Relaxed structures: Pnma SrSnO3(010) on Pm-3m SrZrO3(100)

1 cell of SrSnO3(010) on 2 of SrZrO3(100), with [100] along [011]; the film is strained by +2.4% and +2.4% in the plane and −1.4% along its normal. The learned potential PET-MAD placed the film on the substrate, for up to three pairs of terminations. DFT then relaxed up to 6 Å on each side of the interface, with the rest of the substrate held and the rest of the film rigid, and the same atoms of each slab alone.

The interface (60 O, 10 Sn, 20 Sr and 10 Zr atoms), relaxed in r2SCAN+rVV10:
100
Lattice="4.1398 4.1398 0 -4.1398 4.1398 0 0 0 51.84" pbc="T T F"
O 0.002 2.064 6.767
O -2.064 4.136 6.766
O 2.075 4.136 6.766
Zr -2.072 6.205 6.753
O 0.002 6.204 6.767
Zr 2.068 6.205 6.753
Sr -0.008 4.134 8.587
Sr 4.132 4.134 8.587
O -2.065 2.068 8.707
O -2.065 6.208 8.707
Zr -2.069 2.069 10.799
O 0.004 2.07 10.793
O -2.056 4.139 10.795
O 2.084 4.139 10.795
Zr -2.069 6.209 10.799
O 0.004 6.21 10.793
Sr 0 0 12.844
O -2.07 2.07 12.844
O 2.07 2.07 12.844
Sr 0 4.14 12.844
Zr -2.07 2.07 14.914
O 0 2.07 14.914
Zr 2.07 2.07 14.914
O -2.07 4.14 14.914
O 2.07 4.14 14.914
O 0 6.21 14.914
Sr 0 0 16.984
O -2.07 2.07 16.984
O 2.07 2.07 16.984
Sr 0 4.14 16.984
Zr -2.07 2.07 19.054
O 0 2.07 19.054
Zr 2.07 2.07 19.054
O -2.07 4.14 19.054
O 2.07 4.14 19.054
O 0 6.21 19.054
O -2.182 2.275 21.127
Sr -0.108 4.149 21.092
O -1.861 6.102 21.127
Sr 0.004 8.17 21.09
O 0.001 1.646 22.944
O 1.648 4.14 22.946
Zr -2.04 2.057 23.168
Zr 2.055 2.1 23.168
O -1.706 4.139 23.355
O -0.001 6.572 23.359
O 1.733 2.276 25.214
Sr -4.017 4.227 25.211
Sr 0.087 4.267 25.209
O 2.277 5.874 25.214
O -1.871 4.129 26.885
O -0.011 6.409 26.887
Sn 2.059 2.062 27.2
Sn 2.061 6.201 27.2
O -0.008 1.848 27.494
O 1.848 4.133 27.493
O -2.318 2.445 29.179
Sr -0.094 4.001 29.177
Sr 3.999 4.047 29.178
O -1.7 5.959 29.179
O -0.008 1.849 30.869
O 1.849 4.134 30.861
Sn -2.077 6.2 31.158
Sn 2.059 6.204 31.158
O -1.864 4.13 31.46
O -0.011 6.418 31.453
O 1.705 2.304 33.141
Sr -4.027 4.216 33.141
Sr 0.082 4.259 33.141
O 2.283 5.832 33.141
O -1.843 4.128 34.84
O -0.013 6.438 34.85
Sn 2.057 2.06 35.133
Sn 2.058 6.199 35.133
O -0.011 1.819 35.415
O 1.823 4.131 35.428
O -2.306 2.428 37.125
Sr -0.108 4 37.126
Sr 3.999 4.039 37.127
O -1.73 5.955 37.125
O -0.011 1.821 38.835
O 1.825 4.131 38.824
Sn 2.058 2.059 39.117
Sn 2.058 6.2 39.117
O -1.846 4.128 39.411
O -0.013 6.437 39.4
O 1.687 2.291 41.106
Sr -4.018 4.234 41.069
Sr 0.092 4.266 41.071
O 2.278 5.818 41.106
O -1.8 4.122 42.791
O -0.019 6.481 42.795
Sn 2.035 2.053 43.104
Sn 2.052 6.177 43.102
O -0.02 1.749 43.343
O 1.748 4.123 43.353
Sr -0.257 4.05 44.867
Sr -0.086 8.025 44.864
O -2.248 2.402 45.08
O -1.747 6.03 45.081

The strained slab of Pnma SrSnO3(010) alone (30 O, 10 Sn and 10 Sr atoms), relaxed in r2SCAN+rVV10:
50
Lattice="4.1398 4.1398 0 -4.1398 4.1398 0 0 0 32" pbc="T T F"
O -1.949 4.115 6.972
O -0.027 6.329 6.99
Sn -2.072 6.152 7.163
Sn 2.011 6.212 7.163
O -0.017 1.968 7.35
O 1.967 4.125 7.353
Sr -0.08 4.05 9.039
Sr 4.048 4.065 9.043
O -2.295 2.378 9.127
O -1.782 5.971 9.127
O -0.008 1.826 10.816
O 1.825 4.135 10.802
Sn 2.056 2.074 11.112
Sn 2.071 6.2 11.112
O -1.853 4.132 11.389
O -0.011 6.431 11.377
O 1.705 2.306 13.091
Sr -4.027 4.218 13.091
Sr 0.082 4.261 13.091
O 2.283 5.834 13.09
O -1.843 4.13 14.79
O -0.013 6.44 14.8
Sn 2.057 2.062 15.083
Sn 2.058 6.202 15.083
O -0.011 1.821 15.365
O 1.823 4.133 15.378
O -2.306 2.43 17.075
Sr -0.108 4.002 17.076
Sr 3.999 4.041 17.077
O -1.73 5.957 17.075
O -0.011 1.823 18.785
O 1.825 4.133 18.773
Sn 2.058 2.061 19.067
Sn 2.058 6.202 19.067
O -0.013 6.439 19.349
O -1.846 4.13 19.361
Sr -4.018 4.236 21.018
Sr 0.092 4.268 21.02
O 1.686 2.293 21.056
O 2.278 5.821 21.056
O -1.8 4.124 22.741
O -0.019 6.483 22.745
Sn 2.035 2.055 23.054
Sn 2.052 6.179 23.052
O -0.02 1.751 23.293
O 1.747 4.126 23.303
Sr -0.258 4.052 24.817
Sr -0.087 8.027 24.814
O -2.248 2.404 25.03
O -1.747 6.032 25.031

The interface (60 O, 10 Sn, 20 Sr and 10 Zr atoms), relaxed in r2SCAN+rVV10:
100
Lattice="4.1398 4.1398 0 -4.1398 4.1398 0 0 0 51.84" pbc="T T F"
O 2.052 2.053 6.586
O 2.052 6.193 6.586
Sr -4.128 4.151 6.897
Sr 0.012 4.151 6.897
Zr 2.069 2.069 8.611
Zr 2.069 6.209 8.611
O -0.002 2.063 8.668
O -2.073 4.137 8.668
O 2.067 4.137 8.668
O -0.002 6.203 8.668
O 2.069 2.069 10.743
O 2.069 6.209 10.743
Sr 0 4.137 10.804
Sr 0 8.277 10.804
Zr -2.07 2.07 12.799
O 0 2.07 12.799
Zr 2.07 2.07 12.799
O -2.07 4.14 12.799
O 2.07 4.14 12.799
O 0 6.21 12.799
Sr 0 0 14.869
O -2.07 2.07 14.869
O 2.07 2.07 14.869
Sr 0 4.14 14.869
Zr -2.07 2.07 16.939
O 0 2.07 16.939
Zr 2.07 2.07 16.939
O -2.07 4.14 16.939
O 2.07 4.14 16.939
O 0 6.21 16.939
Sr 0 0 19.008
O -2.07 2.07 19.008
O 2.07 2.07 19.008
Sr 0 4.14 19.008
O -0.001 1.616 20.937
O 1.616 4.139 20.936
Zr -2.03 2.061 21.07
Zr 2.061 2.11 21.07
O -1.684 4.137 21.196
O -0.003 6.596 21.196
Sr 0.11 0.112 23.112
O 1.741 2.253 23.123
Sr 0.111 4.251 23.112
O 2.251 5.881 23.123
O -1.778 4.137 24.867
O -0.004 6.502 24.869
Zr -2.067 6.204 25.16
Zr 2.064 6.214 25.16
O -0.005 1.772 25.43
O 1.771 4.135 25.431
O -2.297 2.427 27.202
Sr -0.082 4.012 27.208
Sr 4.011 4.06 27.208
O -1.716 5.982 27.202
O 0.008 1.873 28.875
O 1.871 4.149 28.871
Sn -2.067 2.083 29.184
Sn -2.058 6.214 29.184
O -1.85 4.147 29.489
O 0.006 6.431 29.487
O 1.7 2.318 31.163
Sr -4.004 4.239 31.168
Sr 0.098 4.278 31.166
O 2.31 5.835 31.163
O -1.825 4.145 32.852
O 0.004 6.455 32.862
Sn -2.065 2.076 33.145
Sn 2.075 2.077 33.145
O 0.007 1.836 33.427
O 1.84 4.148 33.44
O -2.289 2.445 35.137
Sr -0.091 4.016 35.138
Sr 4.016 4.056 35.139
O -1.713 5.972 35.137
O 0.006 1.838 36.847
O 1.842 4.148 36.836
Sn -2.065 2.076 37.129
Sn 2.075 2.076 37.129
O -1.829 4.145 37.423
O 0.004 6.454 37.412
O 1.722 2.321 39.121
Sr -4.01 4.233 39.122
Sr 0.099 4.275 39.122
O 2.3 5.849 39.121
O -1.825 4.145 40.821
O 0.004 6.455 40.831
Sn -2.055 2.073 41.104
Sn 2.073 2.084 41.104
O 0.009 1.825 41.397
O 1.828 4.148 41.411
O -2.274 2.4 43.085
O -1.755 5.99 43.086
Sr -0.072 4.051 43.181
Sr 4.052 4.07 43.178
O 0.001 1.971 44.862
O 1.977 4.143 44.861
Sn -2.057 6.164 45.055
Sn 2.025 6.224 45.055
O -1.909 4.126 45.248
O -0.012 6.364 45.231

The strained slab of Pnma SrSnO3(010) alone (30 O, 10 Sn and 10 Sr atoms), relaxed in r2SCAN+rVV10:
50
Lattice="4.1398 4.1398 0 -4.1398 4.1398 0 0 0 32" pbc="T T F"
O -2.221 2.44 6.97
O -1.706 6.059 6.97
Sr -0.24 4.079 7.184
Sr -0.063 8.044 7.185
O 0.005 1.77 8.702
O 1.768 4.147 8.697
Sn 2.057 2.077 8.942
Sn 2.074 6.199 8.942
O -1.786 4.146 9.259
O 0.004 6.497 9.257
O 1.709 2.31 10.945
O 2.299 5.845 10.945
Sr -3.993 4.256 10.976
Sr 0.113 4.29 10.974
O -1.821 4.151 12.638
O 0.008 6.461 12.648
Sn -2.06 2.083 12.931
Sn 2.079 2.083 12.93
O 0.011 1.843 13.213
O 1.844 4.155 13.226
O -2.284 2.451 14.922
Sr -0.086 4.023 14.923
Sr 4.02 4.062 14.924
O -1.709 5.979 14.922
O 0.01 1.844 16.633
O 1.847 4.154 16.621
Sn -2.061 2.083 16.915
Sn 2.079 2.082 16.915
O -1.824 4.151 17.208
O 0.008 6.46 17.197
O 1.727 2.328 18.907
Sr -4.006 4.239 18.907
Sr 0.103 4.282 18.907
O 2.304 5.855 18.907
O -1.821 4.151 20.606
O 0.008 6.461 20.616
Sn -2.05 2.079 20.889
Sn 2.077 2.09 20.889
O 0.013 1.832 21.183
O 1.832 4.154 21.197
O -2.27 2.406 22.87
O -1.751 5.997 22.871
Sr -0.068 4.058 22.966
Sr 4.056 4.077 22.963
O 0.006 1.978 24.647
O 1.981 4.149 24.646
Sn -2.053 6.171 24.84
Sn 2.029 6.23 24.84
O -1.905 4.133 25.033
O -0.008 6.37 25.016

The interface (60 O, 10 Sn, 20 Sr and 10 Zr atoms), relaxed in r2SCAN+rVV10:
100
Lattice="4.1398 4.1398 0 -4.1398 4.1398 0 0 0 53.76" pbc="T T F"
O 2.052 2.053 7.423
O 2.052 6.193 7.423
Sr -4.128 4.151 7.734
Sr 0.012 4.151 7.734
Zr 2.069 2.069 9.449
Zr 2.069 6.209 9.449
O -0.002 2.063 9.506
O -2.073 4.137 9.505
O 2.067 4.137 9.505
O -0.002 6.203 9.506
O 2.069 2.069 11.581
Sr 0 4.137 11.641
O 2.069 6.209 11.581
Sr 0 8.277 11.641
Zr -2.07 2.07 13.636
O 0 2.07 13.636
Zr 2.07 2.07 13.636
O -2.07 4.14 13.636
O 2.07 4.14 13.636
O 0 6.21 13.636
Sr 0 0 15.706
O -2.07 2.07 15.706
O 2.07 2.07 15.706
Sr 0 4.14 15.706
Zr -2.07 2.07 17.776
O 0 2.07 17.776
Zr 2.07 2.07 17.776
O -2.07 4.14 17.776
O 2.07 4.14 17.776
O 0 6.21 17.776
Sr 0 0 19.846
O -2.07 2.07 19.846
O 2.07 2.07 19.846
Sr 0 4.14 19.846
O -2.536 4.14 21.787
Zr -2.075 2.089 21.904
O -0.002 2.517 21.893
O -0.002 5.767 21.88
Zr -2.073 6.204 21.901
O 2.482 4.142 22.052
O -2.082 5.896 23.948
O -2.101 2.349 23.965
Sr -4.025 4.163 23.976
Sr -0.065 4.168 23.98
O -0.023 2.072 25.646
O -0.019 6.268 25.663
Zr -2.043 2.102 26.003
Zr -2.044 6.226 25.985
O 1.969 4.17 26.278
O -2.084 4.154 26.377
O 1.956 2.097 28.122
O 1.981 6.223 28.269
Sn 1.927 4.142 28.452
Sn -2.229 4.177 28.467
O 4.003 4.136 28.624
O -0.133 4.159 28.762
Sr -0.132 2.083 30.38
O 2.068 3.842 30.435
O -2.305 4.573 30.437
Sr -0.227 6.208 30.363
O 1.719 6.258 32.048
O -0.135 3.929 32.208
Sn -2.18 4.187 32.413
Sn 1.924 4.196 32.41
O -0.135 0.269 32.626
O -1.975 6.255 32.717
Sr -0.014 2.201 34.394
O -1.984 3.817 34.393
O 1.579 4.429 34.393
Sr -0.045 6.383 34.394
O -0.14 0.283 36.102
O -1.969 6.253 36.093
Sn -2.208 4.184 36.386
Sn 1.931 4.185 36.385
O -0.137 3.944 36.668
O 1.696 6.256 36.681
Sr -0.267 2.024 38.379
O 2.283 3.94 38.377
O -2.432 4.553 38.377
Sr -0.234 6.125 38.379
O -0.138 3.946 40.088
O 1.699 6.256 40.076
Sn -2.208 4.185 40.37
Sn 1.931 4.184 40.37
O -0.14 0.282 40.652
O -1.972 6.253 40.663
Sr -0.004 2.219 42.321
Sr -0.035 6.391 42.323
O -1.988 3.803 42.358
O 1.56 4.416 42.359
O -0.146 0.327 44.047
O -1.927 6.246 44.044
Sn -2.214 4.162 44.354
Sn 1.909 4.178 44.356
O -0.147 3.874 44.596
O 1.621 6.248 44.605
Sr -0.213 1.87 46.116
Sr -0.384 6.175 46.12
O 2.266 4.015 46.334
O -2.375 4.526 46.332
